Relaxed structures: AgMg(110) on NbN(110) (rock salt structure)

The metal film is strained to fit the substrate, and the learned potential PET-MAD placed it. DFT then relaxed the substrate's upper half and the film's two nearest planes, with the rest of the film rigid.

The interface (12 Ag, 12 Mg, 18 N and 18 Nb atoms), relaxed in r2SCAN+rVV10:
60
Lattice="3.1134 4.4031 0 -6.2269 4.4031 0 0 0 28.3404" pbc="T T F"
N 0 2.194 5.5
N -3.114 6.598 5.5
N 0 6.598 5.5
Nb 0 0.022 5.72
Nb -3.114 4.425 5.72
Nb 0 4.425 5.72
Nb -1.557 1.99 6.86
Nb -4.67 6.393 6.86
Nb -1.557 6.393 6.86
N -4.67 4.137 7.06
N -1.557 4.137 7.06
N 1.557 4.137 7.06
Nb 0 0 8.599
N -3.113 2.201 8.599
N 0 2.201 8.599
Nb -3.114 4.403 8.599
Nb 0 4.403 8.599
N -3.113 6.605 8.599
N -4.649 4.518 10.112
N -1.549 4.515 10.11
N 1.517 4.511 10.131
Nb -1.522 2.294 10.178
Nb 1.577 2.317 10.15
Nb -1.596 6.709 10.195
N -0.01 2.038 11.692
Nb -3.092 4.271 11.726
N -3.087 6.45 11.73
N -0.013 6.469 11.715
Nb -3.106 8.65 11.718
Nb -0.036 4.272 11.761
Nb 1.549 2.268 13.044
Nb -1.565 2.33 13.141
N -4.666 4.369 13.083
N 1.565 4.407 13.13
Nb -1.541 6.433 13.182
N -1.574 4.395 13.289
Mg -4.545 4.523 15.141
Mg 1.421 4.309 15.194
Ag -0.056 2.073 15.7
Ag -1.546 4.419 15.713
Ag -3.058 6.753 15.712
Mg -3.112 2.228 15.85
Mg 0.013 0.033 17.912
Ag -3.613 3.917 17.961
Ag 0.524 4.971 17.98
Ag 1.564 2.239 18.117
Mg -1.137 2.886 18.139
Mg -1.953 5.997 18.146
Ag -0.506 1.508 20.488
Mg -3.1 2.241 20.488
Mg 1.051 3.709 20.488
Ag -1.543 4.443 20.488
Mg -4.138 5.177 20.488
Ag -2.581 7.378 20.488
Mg 0.013 0.04 22.813
Ag 1.57 2.241 22.813
Mg -1.024 2.975 22.813
Ag -3.619 3.709 22.813
Ag 0.532 5.177 22.813
Mg -2.062 5.911 22.813

The substrate's slab alone (18 N and 18 Nb atoms), relaxed in r2SCAN+rVV10:
36
Lattice="3.1134 4.4031 0 -6.2269 4.4031 0 0 0 28.3404" pbc="T T F"
N 0 2.194 5.5
N -3.114 6.598 5.5
N 0 6.598 5.5
Nb 0 0.022 5.72
Nb -3.114 4.425 5.72
Nb 0 4.425 5.72
Nb -1.557 1.99 6.86
Nb -4.67 6.393 6.86
Nb -1.557 6.393 6.86
N -4.67 4.137 7.06
N -1.557 4.137 7.06
N 1.557 4.137 7.06
Nb 0 0 8.599
N -3.113 2.201 8.599
N 0 2.201 8.599
Nb -3.114 4.403 8.599
Nb 0 4.403 8.599
N -3.113 6.605 8.599
Nb -1.555 1.913 10.017
N -1.545 4.136 10.141
Nb -1.583 6.339 10.055
Nb -4.665 6.39 10.066
N -4.672 4.182 10.167
N 1.554 4.16 10.175
N 0.013 6.475 11.632
N -0.024 2.022 11.656
N -3.091 6.471 11.663
Nb -3.04 4.234 11.846
Nb -0.05 4.23 11.818
Nb -3.069 8.672 11.917
Nb -1.584 1.979 13.048
Nb 1.586 2.245 13.027
N -4.636 4.236 13.08
Nb -1.54 6.051 13.075
N 1.564 4.259 13.34
N -1.565 4.04 13.422

The strained film alone (12 Ag and 12 Mg atoms), relaxed in r2SCAN+rVV10:
24
Lattice="3.1134 4.4031 0 -6.2269 4.4031 0 0 0 28.3404" pbc="T T F"
Mg -3.111 2.24 15.216
Mg 1.077 3.72 15.316
Mg -4.17 5.153 15.276
Ag -0.515 1.549 15.82
Ag -1.54 4.433 15.809
Ag -2.563 7.315 15.81
Ag 1.575 2.248 17.841
Ag -3.617 3.671 17.845
Ag 0.537 5.226 17.852
Mg 0.019 0.045 18.129
Mg -1 3.001 18.158
Mg -2.082 5.892 18.164
Ag -0.506 1.508 20.488
Mg -3.1 2.241 20.488
Mg 1.051 3.709 20.488
Ag -1.543 4.443 20.488
Mg -4.138 5.177 20.488
Ag -2.581 7.378 20.488
Mg 0.013 0.04 22.813
Ag 1.57 2.241 22.813
Mg -1.024 2.975 22.813
Ag -3.619 3.709 22.813
Ag 0.532 5.177 22.813
Mg -2.062 5.911 22.813

The substrate's slab alone (18 N and 18 Nb atoms), relaxed in r2SCAN+rVV10:
36
Lattice="3.1134 4.4031 0 -6.2269 4.4031 0 0 0 28.3404" pbc="T T F"
N 0 2.194 5.5
N -3.114 6.598 5.5
N 0 6.598 5.5
Nb 0 0.022 5.72
Nb -3.114 4.425 5.72
Nb 0 4.425 5.72
Nb -1.557 1.99 6.86
Nb -4.67 6.393 6.86
Nb -1.557 6.393 6.86
N -4.67 4.137 7.06
N -1.557 4.137 7.06
N 1.557 4.137 7.06
Nb 0 0 8.599
N -3.113 2.201 8.599
N 0 2.201 8.599
Nb -3.114 4.403 8.599
Nb 0 4.403 8.599
N -3.113 6.605 8.599
Nb -1.557 1.927 10.031
Nb -4.67 6.33 10.031
Nb -1.554 6.331 10.031
N -4.673 4.14 10.174
N -1.558 4.14 10.174
N 1.554 4.14 10.174
N -0.003 1.963 11.641
N -3.115 6.366 11.64
N -0.002 6.365 11.642
Nb -3.116 4.182 11.889
Nb -0.003 4.182 11.89
Nb -3.117 8.585 11.891
Nb -1.559 2.091 13.028
Nb -4.672 6.494 13.027
Nb -1.559 6.493 13.027
N -4.673 4.307 13.276
N -1.56 4.307 13.278
N 1.553 4.307 13.278

The strained film alone (12 Ag and 12 Mg atoms), relaxed in r2SCAN+rVV10:
24
Lattice="3.1134 4.4031 0 -6.2269 4.4031 0 0 0 28.3404" pbc="T T F"
Mg -3.089 2.455 15.045
Mg 1.062 3.923 15.045
Mg -4.127 5.391 15.045
Ag -0.494 1.722 15.527
Ag -1.532 4.657 15.527
Ag -2.57 7.592 15.527
Ag 1.582 2.457 17.595
Ag -3.607 3.924 17.595
Ag 0.544 5.392 17.595
Mg 0.026 0.254 17.86
Mg -1.012 3.189 17.86
Mg -2.05 6.125 17.86
Ag -0.494 1.721 20.187
Mg -3.089 2.455 20.187
Mg 1.062 3.922 20.187
Ag -1.532 4.656 20.187
Mg -4.127 5.39 20.187
Ag -2.57 7.592 20.187
Mg 0.025 0.253 22.512
Ag 1.581 2.455 22.512
Mg -1.013 3.189 22.512
Ag -3.608 3.922 22.512
Ag 0.543 5.39 22.512
Mg -2.051 6.124 22.512
